Relaxed structures from a DFT study of cyclo[CH2CH2CH2CH2CH2CH2] adsorbed on Mo(111)

They can include metastable forms and reference structures, such as a clean host or a free molecule. Learned potentials proposed many of the starting structures, and made any amorphous part.

A slab (C6H12Mo84), relaxed in rev-vdW-DF2 with the first 42 atoms held:
102
Lattice="11.7814 0 0 -5.8907 10.203 0 0 0 27.5" pbc="T T F"
Mo 9.257 0.486 6
Mo 1.683 1.943 6
Mo 5.891 3.401 6
Mo -1.683 4.859 6
Mo 2.525 6.316 6
Mo 6.732 7.774 6
Mo -0.841 9.231 6
Mo 6.732 0.972 6.909
Mo -0.841 2.429 6.909
Mo 3.366 3.887 6.909
Mo 7.574 5.344 6.909
Mo 0 6.802 6.909
Mo 4.208 8.26 6.909
Mo -3.366 9.717 6.909
Mo 0 0 7.818
Mo 4.208 1.458 7.818
Mo 8.415 2.915 7.818
Mo 0.842 4.373 7.818
Mo 5.049 5.83 7.818
Mo -2.525 7.288 7.818
Mo 1.683 8.745 7.818
Mo 9.257 0.486 8.727
Mo 1.683 1.943 8.727
Mo 5.891 3.401 8.727
Mo -1.683 4.859 8.727
Mo 2.525 6.316 8.727
Mo 6.732 7.774 8.727
Mo -0.841 9.231 8.727
Mo 6.732 0.972 9.636
Mo -0.841 2.429 9.636
Mo 3.366 3.887 9.636
Mo 7.574 5.344 9.636
Mo 0 6.802 9.636
Mo 4.208 8.26 9.636
Mo -3.366 9.717 9.636
Mo 0 0 10.545
Mo 4.208 1.458 10.545
Mo 8.415 2.915 10.545
Mo 0.842 4.373 10.545
Mo 5.049 5.83 10.545
Mo -2.525 7.288 10.545
Mo 1.683 8.745 10.545
Mo 9.258 0.487 11.466
Mo 1.682 1.945 11.465
Mo 5.892 3.403 11.465
Mo -1.682 4.859 11.466
Mo 2.525 6.316 11.465
Mo 6.732 7.775 11.465
Mo -0.841 9.231 11.467
Mo 6.729 0.967 12.403
Mo -0.843 2.425 12.402
Mo 3.365 3.882 12.399
Mo 7.572 5.34 12.401
Mo -0.002 6.797 12.403
Mo 4.206 8.255 12.401
Mo -3.366 9.714 12.404
Mo 11.777 0 13.288
Mo 4.203 1.458 13.274
Mo 8.41 2.914 13.288
Mo 0.838 4.373 13.289
Mo 5.042 5.829 13.288
Mo -2.531 7.287 13.283
Mo 1.679 8.745 13.283
Mo 9.252 0.486 14.3
Mo 1.678 1.943 14.297
Mo 5.88 3.399 14.297
Mo -1.688 4.855 14.301
Mo 2.515 6.315 14.301
Mo 6.721 7.771 14.298
Mo -0.851 9.232 14.278
Mo 6.722 0.968 15.021
Mo -0.844 2.426 15.024
Mo 3.361 3.88 15.025
Mo 7.565 5.339 15.023
Mo -0.008 6.805 15.025
Mo 4.201 8.256 15.024
Mo -3.37 9.714 15.021
Mo 8.404 2.91 15.738
Mo 0.832 4.372 15.741
Mo 5.038 5.826 15.741
Mo -2.544 7.269 15.743
Mo 1.688 8.738 15.744
Mo 5.884 10.198 15.739
Mo 4.194 1.475 15.764
H 4.57 0.108 17.438
H -1.775 7.951 17.993
H 0.629 8.89 17.966
C 4.458 0.447 18.509
H 4.056 1.477 18.537
H 6.534 1.076 18.61
H -3.387 9.714 18.648
C 0.509 9.155 19.048
C 5.855 0.378 19.128
C -1.847 8.239 19.072
C -2.407 9.66 19.151
H -0.048 7.112 19.535
H -2.534 7.516 19.54
H 1.512 9.088 19.497
C -0.443 8.132 19.672
H 5.803 0.698 20.185
H -2.567 9.939 20.209
H -0.501 8.309 20.762

A slab (C6H12Mo84), relaxed in rev-vdW-DF2 with the first 42 atoms held:
102
Lattice="11.7814 0 0 -5.8907 10.203 0 0 0 27.5" pbc="T T F"
Mo 9.257 0.486 6
Mo 1.683 1.943 6
Mo 5.891 3.401 6
Mo -1.683 4.859 6
Mo 2.525 6.316 6
Mo 6.732 7.774 6
Mo -0.841 9.231 6
Mo 6.732 0.972 6.909
Mo -0.841 2.429 6.909
Mo 3.366 3.887 6.909
Mo 7.574 5.344 6.909
Mo 0 6.802 6.909
Mo 4.208 8.26 6.909
Mo -3.366 9.717 6.909
Mo 0 0 7.818
Mo 4.208 1.458 7.818
Mo 8.415 2.915 7.818
Mo 0.842 4.373 7.818
Mo 5.049 5.83 7.818
Mo -2.525 7.288 7.818
Mo 1.683 8.745 7.818
Mo 9.257 0.486 8.727
Mo 1.683 1.943 8.727
Mo 5.891 3.401 8.727
Mo -1.683 4.859 8.727
Mo 2.525 6.316 8.727
Mo 6.732 7.774 8.727
Mo -0.841 9.231 8.727
Mo 6.732 0.972 9.636
Mo -0.841 2.429 9.636
Mo 3.366 3.887 9.636
Mo 7.574 5.344 9.636
Mo 0 6.802 9.636
Mo 4.208 8.26 9.636
Mo -3.366 9.717 9.636
Mo 0 0 10.545
Mo 4.208 1.458 10.545
Mo 8.415 2.915 10.545
Mo 0.842 4.373 10.545
Mo 5.049 5.83 10.545
Mo -2.525 7.288 10.545
Mo 1.683 8.745 10.545
Mo 9.258 0.485 11.466
Mo 1.684 1.944 11.465
Mo 5.89 3.401 11.465
Mo -1.683 4.859 11.467
Mo 2.526 6.317 11.466
Mo 6.732 7.775 11.466
Mo -0.841 9.232 11.466
Mo 6.731 0.968 12.4
Mo -0.845 2.425 12.403
Mo 3.364 3.882 12.4
Mo 7.573 5.339 12.404
Mo -0.002 6.796 12.404
Mo 4.205 8.255 12.402
Mo -3.367 9.712 12.401
Mo 11.776 0 13.288
Mo 4.204 1.456 13.288
Mo 8.409 2.913 13.276
Mo 0.838 4.371 13.282
Mo 5.045 5.829 13.288
Mo -2.53 7.287 13.283
Mo 1.677 8.744 13.289
Mo 9.248 0.484 14.298
Mo 1.678 1.939 14.299
Mo 5.885 3.398 14.298
Mo -1.692 4.854 14.279
Mo 2.518 6.316 14.3
Mo 6.722 7.772 14.3
Mo -0.849 9.228 14.301
Mo 6.728 0.971 15.025
Mo -0.849 2.429 15.022
Mo 3.362 3.884 15.023
Mo 7.57 5.339 15.022
Mo -0.01 6.794 15.024
Mo 4.2 8.258 15.024
Mo -3.372 9.714 15.024
Mo 11.771 0 15.739
Mo 4.2 1.453 15.741
Mo 0.85 4.365 15.744
Mo 5.042 5.825 15.739
Mo -2.539 7.299 15.745
Mo 1.671 8.74 15.74
Mo 8.392 2.893 15.761
H 9.292 3.937 17.503
H -0.164 4.662 17.925
H -2.11 6.34 17.941
C 9.109 3.713 18.593
H -0.921 2.433 18.689
H 8.39 2.879 18.678
H 7.586 5.256 18.715
C -0.326 4.496 19.022
C -2.24 6.146 19.036
C -1.312 3.339 19.182
C 8.544 4.999 19.197
H 0.657 4.243 19.448
H -0.154 6.626 19.409
H -2.63 7.078 19.474
C -0.861 5.805 19.607
H -1.431 3.099 20.255
H 8.334 4.838 20.271
H -0.938 5.706 20.705

A slab (C6H12Mo84), relaxed in rev-vdW-DF2 with the first 42 atoms held:
102
Lattice="11.7814 0 0 -5.8907 10.203 0 0 0 27.5" pbc="T T F"
Mo 9.257 0.486 6
Mo 1.683 1.943 6
Mo 5.891 3.401 6
Mo -1.683 4.859 6
Mo 2.525 6.316 6
Mo 6.732 7.774 6
Mo -0.841 9.231 6
Mo 6.732 0.972 6.909
Mo -0.841 2.429 6.909
Mo 3.366 3.887 6.909
Mo 7.574 5.344 6.909
Mo 0 6.802 6.909
Mo 4.208 8.26 6.909
Mo -3.366 9.717 6.909
Mo 0 0 7.818
Mo 4.208 1.458 7.818
Mo 8.415 2.915 7.818
Mo 0.842 4.373 7.818
Mo 5.049 5.83 7.818
Mo -2.525 7.288 7.818
Mo 1.683 8.745 7.818
Mo 9.257 0.486 8.727
Mo 1.683 1.943 8.727
Mo 5.891 3.401 8.727
Mo -1.683 4.859 8.727
Mo 2.525 6.316 8.727
Mo 6.732 7.774 8.727
Mo -0.841 9.231 8.727
Mo 6.732 0.972 9.636
Mo -0.841 2.429 9.636
Mo 3.366 3.887 9.636
Mo 7.574 5.344 9.636
Mo 0 6.802 9.636
Mo 4.208 8.26 9.636
Mo -3.366 9.717 9.636
Mo 0 0 10.545
Mo 4.208 1.458 10.545
Mo 8.415 2.915 10.545
Mo 0.842 4.373 10.545
Mo 5.049 5.83 10.545
Mo -2.525 7.288 10.545
Mo 1.683 8.745 10.545
Mo 9.257 0.487 11.466
Mo 1.686 1.946 11.464
Mo 5.891 3.401 11.465
Mo -1.683 4.859 11.464
Mo 2.525 6.317 11.467
Mo 6.733 7.775 11.466
Mo -0.843 9.232 11.465
Mo 6.73 0.968 12.401
Mo -0.843 2.424 12.399
Mo 3.365 3.883 12.401
Mo 7.572 5.34 12.402
Mo -0.003 6.797 12.401
Mo 4.207 8.256 12.412
Mo -3.369 9.713 12.399
Mo 0 0.006 13.274
Mo 4.203 1.456 13.287
Mo 8.411 2.915 13.289
Mo 0.835 4.37 13.288
Mo 5.045 5.826 13.281
Mo -2.529 7.288 13.289
Mo 1.674 8.745 13.28
Mo 9.25 0.484 14.289
Mo 1.676 1.94 14.298
Mo 5.884 3.398 14.303
Mo -1.691 4.857 14.304
Mo 2.514 6.311 14.293
Mo 6.726 7.773 14.291
Mo -0.849 9.231 14.303
Mo 6.73 0.969 15.025
Mo -0.847 2.42 15.026
Mo 3.358 3.885 15.025
Mo 7.565 5.348 15.025
Mo -0.004 6.798 15.024
Mo 4.201 8.256 15.012
Mo -3.377 9.715 15.026
Mo 4.198 1.454 15.739
Mo 8.405 2.914 15.739
Mo 0.83 4.365 15.74
Mo 5.041 5.81 15.742
Mo -2.531 7.284 15.74
Mo 1.653 8.741 15.741
Mo 0.017 0.026 15.76
H 4.946 9.261 17.479
H 4.591 6.848 17.963
H 2.63 8.527 17.955
H -0.023 0.135 18.629
C 5.153 9.499 18.567
H 9.286 0.566 18.656
H 6.681 7.961 18.67
C 2.815 8.711 19.045
C 4.737 7.067 19.051
C 5.734 8.221 19.171
C 3.797 9.876 19.164
H 5.141 6.148 19.503
H 2.661 6.587 19.473
H 1.839 8.968 19.486
C 3.368 7.415 19.641
H 5.968 8.399 20.237
H 3.931 10.14 20.229
H 3.466 7.535 20.736

A slab (C6H12Mo84), relaxed in rev-vdW-DF2 with the first 42 atoms held:
102
Lattice="11.7814 0 0 -5.8907 10.203 0 0 0 27.5" pbc="T T F"
Mo 9.257 0.486 6
Mo 1.683 1.943 6
Mo 5.891 3.401 6
Mo -1.683 4.859 6
Mo 2.525 6.316 6
Mo 6.732 7.774 6
Mo -0.841 9.231 6
Mo 6.732 0.972 6.909
Mo -0.841 2.429 6.909
Mo 3.366 3.887 6.909
Mo 7.574 5.344 6.909
Mo 0 6.802 6.909
Mo 4.208 8.26 6.909
Mo -3.366 9.717 6.909
Mo 0 0 7.818
Mo 4.208 1.458 7.818
Mo 8.415 2.915 7.818
Mo 0.842 4.373 7.818
Mo 5.049 5.83 7.818
Mo -2.525 7.288 7.818
Mo 1.683 8.745 7.818
Mo 9.257 0.486 8.727
Mo 1.683 1.943 8.727
Mo 5.891 3.401 8.727
Mo -1.683 4.859 8.727
Mo 2.525 6.316 8.727
Mo 6.732 7.774 8.727
Mo -0.841 9.231 8.727
Mo 6.732 0.972 9.636
Mo -0.841 2.429 9.636
Mo 3.366 3.887 9.636
Mo 7.574 5.344 9.636
Mo 0 6.802 9.636
Mo 4.208 8.26 9.636
Mo -3.366 9.717 9.636
Mo 0 0 10.545
Mo 4.208 1.458 10.545
Mo 8.415 2.915 10.545
Mo 0.842 4.373 10.545
Mo 5.049 5.83 10.545
Mo -2.525 7.288 10.545
Mo 1.683 8.745 10.545
Mo 9.259 0.487 11.465
Mo 1.683 1.944 11.465
Mo 5.891 3.402 11.465
Mo -1.682 4.859 11.466
Mo 2.526 6.316 11.465
Mo 6.732 7.775 11.465
Mo -0.842 9.232 11.467
Mo 6.731 0.965 12.403
Mo -0.843 2.425 12.402
Mo 3.365 3.882 12.401
Mo 7.572 5.34 12.401
Mo -0.001 6.799 12.404
Mo 4.205 8.255 12.399
Mo -3.367 9.713 12.403
Mo 4.203 1.458 13.283
Mo 8.41 2.913 13.287
Mo 0.837 4.372 13.288
Mo 5.045 5.831 13.288
Mo -2.529 7.286 13.284
Mo 1.68 8.744 13.273
Mo 5.887 10.201 13.289
Mo 9.25 0.48 14.296
Mo 1.674 1.94 14.301
Mo 5.885 3.402 14.3
Mo -1.69 4.854 14.3
Mo 2.519 6.316 14.297
Mo 6.728 7.773 14.301
Mo -0.845 9.229 14.277
Mo 6.726 0.965 15.02
Mo -0.85 2.424 15.024
Mo 3.359 3.887 15.023
Mo 7.568 5.342 15.024
Mo -0.005 6.802 15.022
Mo 4.197 8.258 15.025
Mo -3.365 9.714 15.026
Mo 4.19 1.469 15.743
Mo 8.403 2.908 15.738
Mo 0.831 4.37 15.738
Mo 5.042 5.829 15.74
Mo -2.543 7.273 15.744
Mo 5.884 10.198 15.74
Mo 1.694 8.74 15.765
H 0.283 8.944 17.422
H 4.549 0.51 17.979
H -1.995 8.208 18.018
H 1.728 8.595 18.494
C 0.656 8.873 18.486
H 6.928 0.806 18.582
H -0.037 6.821 18.639
C 6.324 0.049 19.11
C 4.842 0.421 19.056
C -0.199 7.788 19.144
C -1.678 8.174 19.09
H 4.665 1.409 19.508
H -2.304 7.407 19.575
H -3.001 9.828 19.577
C -1.94 9.556 19.694
H 6.667 0.034 20.161
H 0.116 7.664 20.196
H -1.737 9.52 20.781

A slab (C6H12Mo84), relaxed in rev-vdW-DF2 with the first 42 atoms held:
102
Lattice="11.7814 0 0 -5.8907 10.203 0 0 0 27.5" pbc="T T F"
Mo 9.257 0.486 6
Mo 1.683 1.943 6
Mo 5.891 3.401 6
Mo -1.683 4.859 6
Mo 2.525 6.316 6
Mo 6.732 7.774 6
Mo -0.841 9.231 6
Mo 6.732 0.972 6.909
Mo -0.841 2.429 6.909
Mo 3.366 3.887 6.909
Mo 7.574 5.344 6.909
Mo 0 6.802 6.909
Mo 4.208 8.26 6.909
Mo -3.366 9.717 6.909
Mo 0 0 7.818
Mo 4.208 1.458 7.818
Mo 8.415 2.915 7.818
Mo 0.842 4.373 7.818
Mo 5.049 5.83 7.818
Mo -2.525 7.288 7.818
Mo 1.683 8.745 7.818
Mo 9.257 0.486 8.727
Mo 1.683 1.943 8.727
Mo 5.891 3.401 8.727
Mo -1.683 4.859 8.727
Mo 2.525 6.316 8.727
Mo 6.732 7.774 8.727
Mo -0.841 9.231 8.727
Mo 6.732 0.972 9.636
Mo -0.841 2.429 9.636
Mo 3.366 3.887 9.636
Mo 7.574 5.344 9.636
Mo 0 6.802 9.636
Mo 4.208 8.26 9.636
Mo -3.366 9.717 9.636
Mo 0 0 10.545
Mo 4.208 1.458 10.545
Mo 8.415 2.915 10.545
Mo 0.842 4.373 10.545
Mo 5.049 5.83 10.545
Mo -2.525 7.288 10.545
Mo 1.683 8.745 10.545
Mo 9.257 0.487 11.466
Mo 1.686 1.946 11.464
Mo 5.891 3.401 11.465
Mo -1.683 4.859 11.465
Mo 2.525 6.317 11.467
Mo 6.734 7.775 11.466
Mo -0.843 9.232 11.465
Mo 6.73 0.968 12.401
Mo -0.843 2.424 12.398
Mo 3.365 3.883 12.401
Mo 7.572 5.34 12.402
Mo -0.003 6.797 12.401
Mo 4.207 8.256 12.412
Mo -3.368 9.714 12.399
Mo 0 0.006 13.272
Mo 4.204 1.456 13.288
Mo 8.411 2.915 13.289
Mo 0.835 4.37 13.288
Mo 5.045 5.827 13.282
Mo -2.529 7.289 13.289
Mo 1.674 8.745 13.281
Mo 9.251 0.485 14.287
Mo 1.677 1.94 14.298
Mo 5.884 3.399 14.303
Mo -1.692 4.857 14.304
Mo 2.513 6.31 14.293
Mo 6.726 7.774 14.291
Mo -0.848 9.231 14.304
Mo 6.731 0.969 15.026
Mo -0.847 2.42 15.026
Mo 3.358 3.885 15.025
Mo 7.564 5.348 15.025
Mo -0.004 6.798 15.024
Mo 4.201 8.256 15.011
Mo -3.379 9.716 15.027
Mo 4.199 1.454 15.74
Mo 8.405 2.914 15.739
Mo 0.829 4.364 15.74
Mo 5.039 5.813 15.743
Mo -2.532 7.285 15.74
Mo 1.656 8.74 15.741
Mo 0.018 0.028 15.762
H 4.859 9.334 17.443
H 4.701 6.912 17.979
H 2.62 8.456 18.015
H -0.133 0.289 18.542
C 5.101 9.604 18.519
H 9.159 0.556 18.649
H 6.731 8.174 18.593
C 4.865 7.16 19.058
C 5.786 8.379 19.124
C 2.837 8.673 19.091
C 3.744 9.903 19.157
H 5.345 6.279 19.51
H 2.842 6.553 19.566
H 1.865 8.873 19.567
C 3.498 7.429 19.691
H 6.044 8.592 20.178
H 3.897 10.195 20.212
H 3.627 7.578 20.779
